Relaxed point defects in GaAlIn2O6 (Cm)

Each is one defect in a periodic cell, named by the atoms that it adds and removes. Nearby atoms may have rearranged, and its site needn't be the most stable one. Unless it was free, the lattice is the bulk crystal's, which may come from another functional.

O in place of one In atom (Al9Ga9In17O55, charge -1), loosely relaxed in r2SCAN:
90
Lattice="0 9.5815 0 7.6984 4.7907 -5.7827 -11.6767 0 -5.947" pbc="T T T"
Al -5.391 4.789 -10.484
Al -5.403 7.992 -10.507
Al -5.402 11.167 -10.506
O -4.556 9.579 -10.258
O -4.577 6.397 -10.207
O -4.577 12.763 -10.207
In -2.422 6.393 -9.894
In -2.374 9.58 -9.918
In -2.422 12.765 -9.894
O -6.696 7.989 -9.252
O -6.696 11.17 -9.252
O -6.669 4.788 -9.226
O -0.312 6.45 -9.193
O -0.21 9.58 -9.218
O -0.312 12.711 -9.193
O -2.499 4.788 -8.375
O -2.488 8.017 -8.391
O -2.487 11.142 -8.39
In -6.818 3.193 -7.717
In -0.355 4.789 -7.699
In -6.82 6.382 -7.717
In -6.916 9.58 -7.678
In -0.371 7.99 -7.64
In -0.371 11.17 -7.641
O -4.792 9.58 -7.411
O -4.672 3.162 -7.264
O -4.674 6.412 -7.268
O 1.733 7.973 -7.312
O 1.733 11.183 -7.31
O 1.722 4.788 -7.245
Ga 2.677 6.377 -7.056
Ga -3.836 8.039 -7.137
Ga -3.833 11.118 -7.136
Ga 2.677 12.78 -7.055
Ga -3.777 4.788 -7.029
Ga 2.633 9.578 -7.032
O -7.184 1.632 -6.379
O -7.072 4.787 -6.358
O -7.182 7.944 -6.38
O -0.762 3.201 -6.321
O -0.759 6.375 -6.321
O 5.848 7.981 -6.254
O -0.596 9.58 -6.298
O 5.848 11.176 -6.253
O 5.821 4.788 -6.206
O -9.734 3.192 -5.422
O -9.734 6.385 -5.422
O -3.078 8.342 -5.409
O -9.786 9.579 -5.416
O -3.076 10.807 -5.409
O -3.354 4.788 -5.262
O 3.207 6.378 -5.299
O 3.189 9.578 -5.295
O 3.205 12.779 -5.297
O -3.712 9.578 -4.873
Al -6.716 1.587 -4.671
Al -6.598 4.789 -4.667
Al -6.716 7.991 -4.671
Al -0.202 3.2 -4.647
Al -0.199 6.376 -4.647
Al -0.151 9.579 -4.587
O -5.801 3.158 -4.444
O 0.641 4.787 -4.411
O -5.801 6.42 -4.443
O 0.675 7.944 -4.429
O -6.114 9.58 -4.401
O 0.674 11.215 -4.43
In -3.66 3.106 -3.988
In 2.802 4.79 -4.015
In -3.659 6.472 -3.988
In 2.812 7.969 -4.011
In 2.811 11.184 -4.01
O -1.493 3.201 -3.413
O -1.491 6.376 -3.413
O -1.202 9.578 -3.207
O -3.671 1.707 -2.47
O 2.75 3.203 -2.497
O -3.726 4.788 -2.529
O 2.75 6.371 -2.495
O -3.67 7.868 -2.467
O 2.7 9.576 -2.501
In -1.645 1.564 -1.849
In -1.633 4.788 -1.831
In -1.645 8.012 -1.848
O 0.5 1.618 -1.472
O 0.504 4.786 -1.518
O 0.5 7.955 -1.472
Ga 1.394 3.195 -1.213
Ga 1.394 6.378 -1.213
Ga 1.332 9.577 -1.217

O in place of one In atom (Al9Ga9In17O55, charge -3), loosely relaxed in r2SCAN:
90
Lattice="0 9.5815 0 7.6984 4.7907 -5.7827 -11.6767 0 -5.947" pbc="T T T"
Al -5.416 4.798 -10.477
Al -5.411 7.994 -10.484
Al -5.427 11.173 -10.484
O -4.589 6.397 -10.199
O -4.581 9.588 -10.217
O -4.6 12.771 -10.221
In -2.423 6.395 -9.877
In -2.401 9.596 -9.868
In -2.455 12.782 -9.857
O -6.719 8.012 -9.254
O -6.737 11.177 -9.26
O -6.706 4.804 -9.236
O -0.314 6.448 -9.204
O -0.255 9.601 -9.222
O -0.31 12.774 -9.243
O -2.51 4.804 -8.353
O -2.522 8.005 -8.382
O -2.488 11.167 -8.356
In -6.843 3.208 -7.717
In -0.308 4.796 -7.724
In -6.847 6.405 -7.723
In -6.874 9.616 -7.69
In -0.354 11.228 -7.683
In -0.443 7.972 -7.554
O 1.78 11.303 -7.486
O -4.729 3.224 -7.377
O 1.707 7.876 -7.42
O 1.774 4.801 -7.293
O -4.727 6.438 -7.323
O -4.745 9.639 -7.342
Ga 2.706 6.381 -7.052
Ga -3.849 8.051 -7.074
Ga 2.72 12.817 -7.053
Ga -3.817 4.816 -7.012
Ga 2.359 9.584 -7.026
Ga -3.787 11.215 -6.97
O -7.225 1.647 -6.379
O -7.161 4.816 -6.371
O -7.206 7.987 -6.398
O 0.141 9.656 -6.415
O -0.646 3.235 -6.347
O -0.69 6.28 -6.319
O 5.796 4.798 -6.19
O 5.85 7.979 -6.219
O 5.833 11.176 -6.226
O -1.8 8.684 -5.723
O -9.765 3.214 -5.395
O -9.759 6.398 -5.389
O -3.105 8.029 -5.378
O -9.809 9.581 -5.404
O -3.015 11.359 -5.398
O -3.398 4.859 -5.256
O 3.186 6.387 -5.276
O 3.085 9.589 -5.327
O 3.174 12.77 -5.276
Al -6.704 1.612 -4.677
Al -6.658 4.816 -4.682
Al -6.697 8.04 -4.701
Al -0.341 9.482 -4.675
Al -0.247 3.186 -4.632
Al -0.231 6.336 -4.623
O -5.865 3.208 -4.487
O -5.843 6.444 -4.502
O -6.026 9.614 -4.48
O 0.636 4.765 -4.385
O 0.632 7.895 -4.399
O 0.573 11.196 -4.385
In -3.689 3.103 -4.005
In 2.77 4.792 -4.008
In 2.749 7.988 -4.012
In 2.697 11.177 -4.009
In -3.696 6.452 -3.923
O -1.491 6.344 -3.363
O -1.474 3.254 -3.345
O -1.151 9.571 -3.131
O 2.718 3.21 -2.487
O -3.84 4.774 -2.495
O 2.725 6.381 -2.485
O 2.699 9.584 -2.492
O -3.633 1.73 -2.427
O -3.621 7.898 -2.448
In -1.632 1.577 -1.855
In -1.732 4.782 -1.806
In -1.624 8.009 -1.825
O 0.466 4.802 -1.474
O 0.505 1.631 -1.429
O 0.508 7.957 -1.433
Ga 1.372 3.223 -1.189
Ga 1.383 6.371 -1.184
Ga 1.331 9.586 -1.213

O in place of one In atom (Al9Ga9In17O55, charge -5), loosely relaxed in r2SCAN:
90
Lattice="0 9.5815 0 7.6984 4.7907 -5.7827 -11.6767 0 -5.947" pbc="T T T"
Al -5.323 4.836 -10.526
Al -5.299 7.983 -10.526
Al -5.33 11.19 -10.518
O -4.497 6.402 -10.272
O -4.543 9.593 -10.254
O -4.565 12.802 -10.268
In -2.127 6.375 -9.872
In -2.383 9.598 -9.807
In -2.391 12.806 -9.818
O -0.066 6.66 -9.47
O -0.364 12.491 -9.421
O -6.64 4.819 -9.298
O -6.625 8.01 -9.308
O -0.27 9.605 -9.259
O -6.65 11.207 -9.309
O -2.538 4.849 -8.502
O -2.44 7.981 -8.373
O -2.497 11.178 -8.343
In -6.668 3.24 -7.772
In -6.744 6.398 -7.783
O 2.205 4.928 -7.718
In -0.259 7.852 -7.725
In -6.657 9.621 -7.732
In -0.371 11.251 -7.679
O 1.844 11.041 -7.602
O -4.543 9.669 -7.365
O -4.57 3.278 -7.303
O -4.652 6.482 -7.324
O 1.842 7.971 -7.235
Ga -3.652 4.905 -7.082
Ga 2.734 9.568 -7.085
Ga 2.825 6.445 -7.011
Ga -3.689 8.06 -6.988
Ga 2.223 12.807 -6.985
Ga -3.556 11.308 -6.785
O -6.991 1.669 -6.451
O -7.231 7.986 -6.516
O 0.372 12.823 -6.521
O -7.167 4.819 -6.425
O -0.601 9.55 -6.411
O 5.908 4.838 -6.278
O -0.887 6.575 -6.265
O 5.954 7.999 -6.278
O 5.928 11.18 -6.266
O -1.998 2.431 -5.729
O -9.713 9.569 -5.453
O -9.831 3.23 -5.405
O -9.916 6.394 -5.404
O -3.205 4.945 -5.321
O 3.25 9.614 -5.321
O 3.112 12.798 -5.329
O 3.277 6.392 -5.249
O -3.349 8.128 -5.201
O -4.375 1.538 -5.087
Al -0.37 3.098 -4.929
Al -6.319 1.681 -4.778
Al -6.807 7.93 -4.791
Al -6.681 4.856 -4.704
Al -0.25 6.424 -4.695
Al -0.244 9.547 -4.695
O -5.828 6.429 -4.599
O -6.034 9.444 -4.543
O -5.716 3.445 -4.386
O 0.586 4.852 -4.45
O 0.682 8.001 -4.393
O 0.609 11.111 -4.411
In -3.47 3.213 -4.168
In 2.684 4.793 -4.014
In -3.726 6.437 -3.987
In 2.83 8.021 -4.014
In 2.765 11.204 -4.028
In -4.022 9.534 -3.72
O -1.318 3.26 -3.357
O -1.493 9.574 -3.392
O -1.45 6.44 -3.347
O -3.509 1.768 -2.502
O 2.813 3.212 -2.505
O -3.587 4.755 -2.548
O 2.769 6.409 -2.518
O 2.822 9.613 -2.523
O -3.745 7.861 -2.401
In -1.466 1.623 -1.915
In -1.514 4.812 -1.881
In -1.648 8.01 -1.845
O 0.627 1.61 -1.553
O 0.604 4.812 -1.573
O 0.534 8.021 -1.554
Ga 1.473 3.223 -1.212
Ga 1.424 6.432 -1.217
Ga 1.477 9.58 -1.232

O in place of one In atom (Al9Ga9In17O55, charge -2, atomic moments summing to 0.9 μB), loosely relaxed in r2SCAN:
90
Lattice="0 9.5815 0 7.6984 4.7907 -5.7827 -11.6767 0 -5.947" pbc="T T T"
Al -5.402 4.802 -10.481
Al -5.405 7.999 -10.501
Al -5.398 11.18 -10.498
O -4.57 6.406 -10.227
O -4.56 9.587 -10.243
O -4.576 12.779 -10.226
In -2.409 6.388 -9.899
In -2.389 9.597 -9.893
In -2.421 12.779 -9.869
O -6.707 11.177 -9.264
O -6.699 4.797 -9.245
O -0.288 6.44 -9.199
O -6.696 8.003 -9.248
O -0.24 9.588 -9.204
O -0.283 12.76 -9.202
O -2.486 4.801 -8.354
O -2.507 7.994 -8.387
O -2.485 11.158 -8.385
In -6.818 3.201 -7.716
In -0.335 4.825 -7.687
In -6.876 6.378 -7.713
In -6.899 9.602 -7.669
In -0.371 8.002 -7.644
In -0.377 11.214 -7.64
O -4.711 3.179 -7.371
O -4.757 6.343 -7.407
O -4.775 9.62 -7.408
O 1.747 11.198 -7.353
O 1.753 4.813 -7.289
Ga -3.969 7.99 -7.265
O 1.726 7.964 -7.32
Ga 2.697 6.394 -7.051
Ga 2.67 12.797 -7.056
Ga -3.809 4.769 -7.028
Ga 2.597 9.574 -7.035
Ga -3.784 11.158 -7.016
O -7.209 1.644 -6.372
O -7.143 4.788 -6.355
O -7.166 7.959 -6.38
O -0.626 3.255 -6.324
O -0.724 6.405 -6.308
O -0.433 9.614 -6.312
O 5.798 4.804 -6.195
O 5.843 8 -6.236
O 5.858 11.181 -6.244
O -3.477 7.895 -5.458
O -2.584 8.941 -5.507
O -9.729 3.211 -5.398
O -9.729 6.4 -5.404
O -9.772 9.577 -5.411
O -3.007 11.294 -5.431
O -3.381 4.823 -5.272
O 3.193 6.398 -5.284
O 3.155 9.592 -5.297
O 3.183 12.789 -5.296
Al -6.677 1.59 -4.676
Al -6.643 4.79 -4.669
Al -6.674 8.018 -4.674
Al -0.187 3.223 -4.624
Al -0.199 6.398 -4.625
Al -0.154 9.604 -4.569
O -5.841 6.407 -4.452
O -6.001 9.597 -4.479
O -5.836 3.185 -4.45
O 0.655 4.821 -4.395
O 0.669 7.963 -4.401
O 0.68 11.237 -4.398
In -3.643 3.06 -4.044
In 2.798 4.799 -4.016
In 2.802 7.989 -4.003
In 2.808 11.199 -4.003
In -3.708 6.393 -3.9
O -1.434 3.244 -3.361
O -1.484 6.39 -3.391
O -1.145 9.603 -3.148
O 2.748 3.218 -2.491
O -3.734 4.745 -2.509
O 2.73 6.388 -2.49
O 2.707 9.589 -2.491
O -3.643 1.745 -2.429
O -3.66 7.858 -2.44
In -1.637 1.589 -1.836
In -1.632 4.793 -1.827
In -1.645 8.032 -1.835
O 0.511 4.799 -1.485
O 0.502 7.968 -1.452
O 0.514 1.636 -1.435
Ga 1.409 3.213 -1.192
Ga 1.389 6.392 -1.188
Ga 1.335 9.59 -1.211

O in place of one In atom (Al9Ga9In17O55, charge -4, atomic moments summing to 0.9 μB), loosely relaxed in r2SCAN:
90
Lattice="0 9.5815 0 7.6984 4.7907 -5.7827 -11.6767 0 -5.947" pbc="T T T"
Al -5.322 4.836 -10.527
Al -5.299 7.984 -10.527
Al -5.329 11.192 -10.515
O -4.489 6.404 -10.273
O -4.538 9.595 -10.253
O -4.557 12.804 -10.269
In -2.155 6.374 -9.879
In -2.385 9.601 -9.818
In -2.384 12.811 -9.825
O -0.057 6.645 -9.468
O -0.342 12.506 -9.417
O -6.642 4.817 -9.304
O -6.625 8.012 -9.312
O -0.263 9.608 -9.263
O -6.652 11.21 -9.312
O -2.515 4.847 -8.491
O -2.421 7.978 -8.367
O -2.484 11.18 -8.348
In -6.676 3.24 -7.775
In -6.743 6.397 -7.794
In -0.248 7.89 -7.757
In -6.664 9.627 -7.757
O 2.212 4.926 -7.727
In -0.379 11.251 -7.67
O 1.817 11.041 -7.582
O -4.547 9.667 -7.372
O -4.572 3.265 -7.298
O -4.648 6.472 -7.335
O 1.83 7.974 -7.244
Ga -3.661 4.891 -7.091
Ga 2.731 9.572 -7.087
Ga 2.82 6.45 -7.013
Ga -3.701 8.056 -7.006
Ga 2.208 12.807 -6.988
Ga -3.569 11.289 -6.798
O -7.188 7.993 -6.518
O 0.343 12.843 -6.522
O -6.983 1.663 -6.449
O -7.16 4.821 -6.43
O -0.627 9.529 -6.404
O 5.899 4.842 -6.276
O 5.95 7.999 -6.276
O 5.923 11.175 -6.26
O -0.872 6.606 -6.243
O -2.013 2.389 -5.723
O -9.695 9.571 -5.455
O -9.809 3.229 -5.405
O -9.882 6.399 -5.407
O -3.181 4.935 -5.333
O 3.261 6.396 -5.253
O 3.241 9.614 -5.324
O 3.092 12.8 -5.334
O -3.375 8.125 -5.211
O -4.393 1.505 -5.082
Al -0.367 3.096 -4.916
Al -6.314 1.7 -4.787
Al -6.792 7.903 -4.804
Al -6.676 4.859 -4.716
Al -0.259 9.552 -4.685
O -5.814 6.42 -4.597
Al -0.232 6.435 -4.646
O 0.583 4.859 -4.457
O -6.054 9.453 -4.489
O -5.718 3.439 -4.392
O 0.673 8.01 -4.388
O 0.596 11.112 -4.419
In -3.474 3.207 -4.17
In 2.7 4.794 -4.012
In -3.713 6.427 -3.992
In 2.834 8.023 -4.015
In 2.76 11.206 -4.032
In -3.964 9.54 -3.692
O -1.327 3.265 -3.362
O -1.52 9.573 -3.392
O -1.456 6.444 -3.34
O -3.595 4.754 -2.555
O -3.509 1.781 -2.5
O 2.812 3.212 -2.508
O 2.769 6.413 -2.52
O 2.82 9.614 -2.526
O -3.747 7.849 -2.403
In -1.464 1.627 -1.905
In -1.522 4.809 -1.871
In -1.651 8.007 -1.823
O 0.627 1.611 -1.552
O 0.602 4.813 -1.573
O 0.531 8.022 -1.549
Ga 1.475 3.224 -1.212
Ga 1.424 6.432 -1.217
Ga 1.477 9.58 -1.231

Ga in place of one O atom (Al9Ga10In18O53, charge +1), relaxed in r2SCAN:
90
Lattice="0 9.5815 0 7.6984 4.7907 -5.7827 -11.6767 0 -5.947" pbc="T T T"
Al -5.43 4.79 -10.504
Al -5.339 7.961 -10.515
Al -5.341 11.198 -10.516
O -4.532 6.35 -10.272
O -4.532 12.811 -10.276
O -4.553 9.58 -10.226
In -2.369 9.579 -9.934
In -2.404 6.334 -9.79
In -2.413 12.82 -9.782
O -6.638 7.924 -9.264
O -6.637 11.235 -9.263
O -6.706 4.788 -9.238
O -0.247 9.581 -9.206
O -0.182 6.4 -9.108
O -0.192 12.764 -9.118
O -2.489 7.982 -8.387
O -2.49 11.172 -8.383
O -2.523 4.782 -8.234
In -6.742 9.578 -7.93
In -6.903 3.18 -7.691
In -6.901 6.396 -7.692
In -0.396 4.791 -7.563
In -0.375 7.988 -7.615
In -0.376 11.173 -7.617
O -4.805 3.155 -7.346
O 1.728 4.788 -7.321
O -4.803 6.417 -7.345
O 1.75 7.982 -7.345
O -4.738 9.576 -7.326
O 1.749 11.176 -7.347
Ga 2.63 6.375 -7.059
Ga -3.815 7.976 -7.088
Ga 2.652 9.579 -7.103
Ga -3.818 11.177 -7.086
Ga 2.629 12.782 -7.06
Ga -3.942 4.785 -7.043
O -0.682 3.177 -6.267
O -7.172 4.789 -6.349
O -0.687 6.401 -6.265
O -0.709 9.581 -6.304
O -7.302 1.41 -6.243
O 5.765 4.788 -6.243
O 5.846 7.98 -6.243
O -7.298 8.163 -6.244
O 5.84 11.176 -6.242
Ga -8.708 9.579 -5.805
O -9.777 3.116 -5.407
O -9.783 6.467 -5.404
O -3.27 7.975 -5.363
O 3.303 9.58 -5.422
O -3.271 11.183 -5.362
O -3.328 4.787 -5.347
O 3.218 6.342 -5.337
O 3.216 12.817 -5.337
Al -6.653 4.789 -4.661
Al -6.597 1.593 -4.57
Al -0.178 3.184 -4.59
Al -0.179 6.396 -4.589
Al -6.596 7.984 -4.572
Al -0.189 9.58 -4.628
O -5.81 3.193 -4.472
O -5.809 6.385 -4.471
O 0.657 4.79 -4.362
O 0.67 7.995 -4.42
O -5.769 9.579 -4.39
O 0.669 11.166 -4.419
In 2.85 7.973 -4.151
In -3.614 3.191 -4.052
In -3.613 6.385 -4.054
In -3.594 9.578 -4.067
In 2.849 11.185 -4.149
In 2.808 4.788 -3.986
O -1.474 3.194 -3.357
O -1.476 6.384 -3.357
O -1.473 9.58 -3.374
O 2.823 9.579 -2.789
O -3.721 1.594 -2.561
O -3.69 4.788 -2.577
O -3.723 7.982 -2.562
O 2.743 3.152 -2.497
O 2.744 6.424 -2.496
In -1.648 1.591 -1.811
In -1.596 4.788 -1.814
In -1.653 7.985 -1.81
O 0.46 1.592 -1.612
O 0.453 7.97 -1.618
O 0.531 4.786 -1.463
Ga 1.397 9.568 -1.517
Ga 1.372 3.153 -1.215
Ga 1.372 6.417 -1.215

Ga in place of one O atom (Al9Ga10In18O53, charge +3), loosely relaxed in r2SCAN:
90
Lattice="0 9.5815 0 7.6984 4.7907 -5.7827 -11.6767 0 -5.947" pbc="T T T"
Al -5.435 4.788 -10.492
Al -5.348 7.975 -10.501
Al -5.347 11.181 -10.501
O -4.553 6.361 -10.263
O -4.552 12.796 -10.263
O -4.557 9.578 -10.163
In -2.42 6.362 -9.891
In -2.355 9.578 -9.902
In -2.418 12.795 -9.896
O -6.702 4.788 -9.22
O -0.26 6.344 -9.219
O -6.658 7.968 -9.242
O -0.211 9.579 -9.228
O -6.658 11.191 -9.243
O -0.26 12.815 -9.222
O -2.53 4.785 -8.393
O -2.439 7.954 -8.402
O -2.439 11.204 -8.403
In -6.462 9.58 -7.894
In -6.862 3.188 -7.689
In -6.862 6.389 -7.689
In -0.335 7.971 -7.699
In -0.335 11.188 -7.7
In -0.411 4.789 -7.59
O 1.719 4.789 -7.37
O -4.743 3.132 -7.331
O -4.744 6.442 -7.332
O 1.77 7.991 -7.333
O 1.77 11.165 -7.336
O -4.543 9.578 -7.228
Ga -3.901 4.788 -7.091
Ga 2.612 6.37 -7.036
Ga -3.671 7.943 -7.028
Ga 2.676 9.579 -7.025
Ga -3.67 11.214 -7.029
Ga 2.609 12.789 -7.036
O -7.325 1.389 -6.363
O -7.135 4.788 -6.366
O -7.322 8.187 -6.364
O -0.707 9.58 -6.38
O -0.62 3.156 -6.283
O -0.623 6.422 -6.281
Ga -8.816 9.58 -6.264
O 5.705 4.787 -6.213
O 5.764 8.04 -6.198
O 5.764 11.114 -6.197
O -9.731 3.153 -5.413
O -3.308 4.789 -5.371
O -9.73 6.42 -5.414
O 3.191 6.365 -5.312
O -3.148 7.995 -5.287
O 3.203 9.58 -5.268
O -3.147 11.161 -5.288
O 3.187 12.794 -5.312
Al -6.661 1.583 -4.659
Al -6.625 4.788 -4.683
Al -6.66 7.994 -4.661
Al -0.197 9.582 -4.744
Al -0.174 3.18 -4.578
Al -0.176 6.401 -4.577
O -5.821 3.156 -4.506
O -5.821 6.421 -4.506
O -5.822 9.58 -4.485
O 0.647 4.791 -4.346
O 0.694 8.043 -4.322
O 0.693 11.121 -4.325
In -3.729 9.579 -4.056
In -3.623 3.195 -4.046
In 2.803 4.788 -3.99
In -3.625 6.381 -4.044
In 2.886 7.958 -4.03
In 2.883 11.201 -4.029
O -1.467 3.172 -3.334
O -1.468 6.405 -3.332
O -1.121 9.577 -3.168
O -3.728 1.564 -2.555
O -3.701 4.787 -2.551
O -3.73 8.013 -2.554
O 2.748 3.154 -2.483
O 2.747 6.422 -2.485
O 2.627 9.579 -2.351
Ga 0.709 9.573 -2.263
In -1.584 4.787 -1.832
In -1.726 1.643 -1.71
In -1.73 7.931 -1.708
O 0.423 1.592 -1.4
O 0.523 4.785 -1.45
O 0.421 7.975 -1.399
Ga 1.381 3.164 -1.206
Ga 1.381 6.406 -1.207

Ga in place of one O atom (Al9Ga10In18O53, charge +5), loosely relaxed in r2SCAN:
90
Lattice="0 9.5815 0 7.6984 4.7907 -5.7827 -11.6767 0 -5.947" pbc="T T T"
Al -5.395 4.785 -10.497
Al -5.402 11.14 -10.461
Al -5.4 7.995 -10.442
O -4.591 6.393 -10.287
O -4.607 12.752 -10.3
O -4.553 9.566 -10.243
In -2.441 6.38 -9.911
In -2.409 9.589 -9.906
In -2.458 12.779 -9.875
O -6.673 4.8 -9.251
O -0.251 6.323 -9.229
O -6.683 8 -9.205
O -0.202 9.646 -9.236
O -6.697 11.141 -9.235
O -0.294 12.78 -9.19
O -2.47 4.815 -8.364
O -2.389 7.994 -8.345
O -2.473 11.146 -8.348
In -0.199 7.976 -7.962
In -6.771 3.201 -7.702
In -6.824 6.372 -7.681
In -0.417 11.212 -7.708
In -0.409 4.778 -7.647
In -6.868 9.582 -7.635
O 1.743 4.798 -7.393
O 1.816 7.993 -7.352
O -4.667 3.18 -7.313
O -4.697 6.412 -7.314
O -4.741 9.592 -7.32
O 1.713 11.135 -7.287
Ga -3.843 8.015 -7.205
Ga 2.741 9.584 -7.151
Ga -3.805 4.798 -7.073
Ga 2.664 6.372 -7.019
Ga -3.792 11.16 -7.039
Ga 2.597 12.768 -7.004
O -7.194 1.631 -6.386
O -7.083 4.784 -6.366
O -7.227 7.954 -6.375
O -0.65 3.177 -6.288
O 5.785 4.791 -6.279
O -0.554 9.442 -6.26
O -0.597 6.536 -6.22
O 5.678 11.065 -6.198
O 5.592 8.037 -6.126
O -9.722 3.193 -5.387
O -9.744 6.407 -5.389
O -3.183 8.101 -5.374
O -9.814 9.568 -5.419
O -3.232 4.826 -5.331
Ga -1.369 8.025 -5.285
O 2.634 9.573 -5.282
O -3.226 11.07 -5.278
O 3.25 12.757 -5.315
O 2.998 6.394 -5.247
Al 0.818 9.656 -5.115
Al -6.706 1.617 -4.729
Al -6.606 4.806 -4.703
Al -6.776 7.955 -4.698
Al -0.191 3.132 -4.582
Al 0.097 6.268 -4.54
O -5.954 9.562 -4.513
O -5.807 3.18 -4.392
O -5.808 6.43 -4.428
O 0.602 8.021 -4.399
O 0.704 4.676 -4.321
O 0.713 11.205 -4.341
In -3.586 3.178 -4.093
In -3.715 6.39 -4.057
In 2.895 4.752 -3.962
In -3.993 9.629 -3.976
In 2.946 7.95 -3.882
In 2.908 11.253 -3.892
O -1.458 6.755 -3.639
O -1.468 3.163 -3.301
O -3.594 4.83 -2.56
O -3.699 8.025 -2.559
O -3.637 1.558 -2.503
O 2.725 6.363 -2.471
O 2.709 9.582 -2.495
O 2.781 3.224 -2.44
In -1.573 4.725 -1.74
In -1.629 1.707 -1.628
In -1.677 7.873 -1.633
O 0.466 1.623 -1.496
O 0.491 4.803 -1.477
O 0.432 7.973 -1.545
Ga 1.43 3.203 -1.175
Ga 1.403 6.409 -1.166
Ga 1.344 9.579 -1.21

Ga in place of one O atom (Al9Ga10In18O53, charge -1), loosely relaxed in r2SCAN:
90
Lattice="0 9.5815 0 7.6984 4.7907 -5.7827 -11.6767 0 -5.947" pbc="T T T"
Al -5.412 4.788 -10.513
Al -5.398 8.005 -10.48
Al -5.399 11.156 -10.479
O -4.61 6.39 -10.24
O -4.577 9.581 -10.17
O -4.608 12.77 -10.24
In -2.478 6.398 -9.877
In -2.431 9.58 -9.894
In -2.477 12.764 -9.877
O -6.715 4.789 -9.29
O -6.702 8.002 -9.252
O -0.385 6.49 -9.207
O -0.321 9.581 -9.196
O -6.7 11.158 -9.248
O -0.38 12.673 -9.209
O -2.512 4.791 -8.356
O -2.557 8.01 -8.386
O -2.554 11.153 -8.387
In -6.86 3.206 -7.743
In -0.371 4.788 -7.742
In -6.861 6.372 -7.749
O 1.845 4.782 -7.608
In -0.451 7.99 -7.609
In -6.88 9.579 -7.648
In -0.442 11.169 -7.616
O -4.761 3.204 -7.356
O -4.764 6.379 -7.354
O 1.708 7.992 -7.396
O 1.712 11.166 -7.394
O -4.773 9.583 -7.176
Ga 2.672 6.426 -7.115
Ga 2.629 9.577 -7.109
Ga 2.68 12.729 -7.107
Ga -3.832 4.793 -7.034
Ga -3.839 7.963 -7.043
Ga -3.835 11.202 -7.045
O -7.269 1.65 -6.39
O -7.312 4.791 -6.42
O -7.283 7.926 -6.399
O -0.515 3.243 -6.344
O 5.851 4.787 -6.257
O -0.508 6.331 -6.343
O -0.645 9.582 -6.256
O 5.86 8.031 -6.217
O 5.86 11.129 -6.218
O -2.895 7.779 -5.5
O -2.899 11.387 -5.497
O -9.76 3.19 -5.409
O -9.761 6.39 -5.407
O 3.145 6.368 -5.356
O -9.802 9.581 -5.384
O 3.144 9.58 -5.352
O 3.152 12.789 -5.351
O -3.275 4.791 -5.317
Al -6.8 1.839 -4.69
Al -6.797 4.793 -4.731
Al -6.801 7.749 -4.702
Al -0.157 3.202 -4.627
Al -0.154 6.375 -4.625
Al -0.028 9.581 -4.609
O -5.87 3.341 -4.52
O -5.872 6.247 -4.518
O 0.683 4.787 -4.391
O 0.714 7.962 -4.407
O 0.715 11.199 -4.407
In -3.128 9.582 -4.309
In -3.708 3.146 -4.067
In -3.707 6.436 -4.071
Ga -5.527 9.583 -4.051
In 2.801 4.789 -4.035
In 2.853 7.977 -4.041
In 2.853 11.181 -4.037
O -1.403 3.198 -3.363
O -1.402 6.381 -3.362
O -1.274 9.581 -3.328
O -3.709 4.791 -2.582
O 2.735 3.191 -2.539
O 2.733 6.386 -2.542
O 2.741 9.58 -2.514
O -3.571 1.794 -2.424
O -3.571 7.786 -2.426
In -1.612 4.788 -1.867
In -1.566 1.638 -1.778
In -1.564 7.941 -1.78
O 0.544 1.6 -1.485
O 0.525 4.79 -1.487
O 0.545 7.977 -1.485
Ga 1.425 3.204 -1.211
Ga 1.427 6.375 -1.21
Ga 1.421 9.58 -1.197

Ga in place of one O atom (Al9Ga10In18O53, charge -3), loosely relaxed in r2SCAN:
90
Lattice="0 9.5815 0 7.6984 4.7907 -5.7827 -11.6767 0 -5.947" pbc="T T T"
Al -5.463 4.794 -10.562
Al -5.477 8.008 -10.54
Al -5.488 11.148 -10.547
O -4.711 6.407 -10.322
O -4.629 9.582 -10.33
O -4.728 12.751 -10.332
In -2.489 6.347 -9.926
In -2.429 9.574 -9.863
In -2.529 12.788 -9.935
O -6.73 4.793 -9.296
O -6.721 7.999 -9.263
O -6.726 11.164 -9.269
O -0.219 9.586 -9.194
O 0.048 6.453 -8.991
O 0.132 12.72 -8.937
O -2.474 7.974 -8.394
O -2.479 11.186 -8.391
O -2.357 4.82 -8.184
In -6.782 3.221 -7.767
In -6.788 6.357 -7.757
In -6.887 9.58 -7.675
In -0.323 4.793 -7.638
In -0.356 7.988 -7.633
In -0.361 11.179 -7.627
O -4.653 3.243 -7.472
O -4.665 6.342 -7.455
O -4.694 9.575 -7.48
O 1.789 8.013 -7.261
O 1.794 4.801 -7.223
O 1.788 11.145 -7.244
Ga -3.852 7.97 -7.126
Ga -3.863 11.186 -7.123
Ga -3.745 4.794 -7.049
Ga 2.653 6.404 -7.035
Ga 2.712 9.581 -7.024
Ga 2.637 12.766 -7.046
O -6.703 1.68 -6.413
O -7.082 4.783 -6.375
O -6.74 7.898 -6.402
O -0.666 3.187 -6.26
O 5.718 4.793 -6.298
O -0.644 6.399 -6.262
O 5.725 7.999 -6.285
O -0.678 9.58 -6.294
O 5.713 11.162 -6.289
O -9.764 3.272 -5.435
O -9.76 6.277 -5.444
O -3.269 7.968 -5.394
Ga -8.738 9.538 -5.419
O -3.274 11.194 -5.395
O -3.264 4.787 -5.305
O 3.208 6.383 -5.293
O 3.295 9.579 -5.318
O 3.201 12.788 -5.302
Al -6.64 4.788 -4.67
Al -6.607 1.562 -4.646
Al -0.189 3.189 -4.602
Al -0.183 6.393 -4.6
Al -6.595 8.013 -4.631
Al -0.17 9.582 -4.618
O -5.78 3.217 -4.42
O 0.643 4.79 -4.357
O -5.773 6.356 -4.428
O 0.655 7.989 -4.395
O -5.682 9.585 -4.404
O 0.652 11.176 -4.404
In -3.659 3.184 -4.06
In -3.654 6.394 -4.061
In -3.588 9.581 -4.094
In 2.787 4.793 -3.992
In 2.82 7.99 -4.026
In 2.817 11.18 -4.037
O -1.491 3.189 -3.383
O -1.489 6.393 -3.384
O -1.48 9.583 -3.398
O -3.704 1.599 -2.552
O -3.688 4.789 -2.56
O -3.71 7.983 -2.554
O 2.691 9.591 -2.648
O 2.755 3.197 -2.491
O 2.751 6.391 -2.492
In -1.625 1.606 -1.828
In -1.609 4.79 -1.847
In -1.628 7.977 -1.828
O 0.463 1.634 -1.61
O 0.485 4.795 -1.564
O 0.456 7.964 -1.592
Ga 1.387 3.198 -1.204
Ga 1.382 6.402 -1.204
Ga 1.419 9.6 -1.18
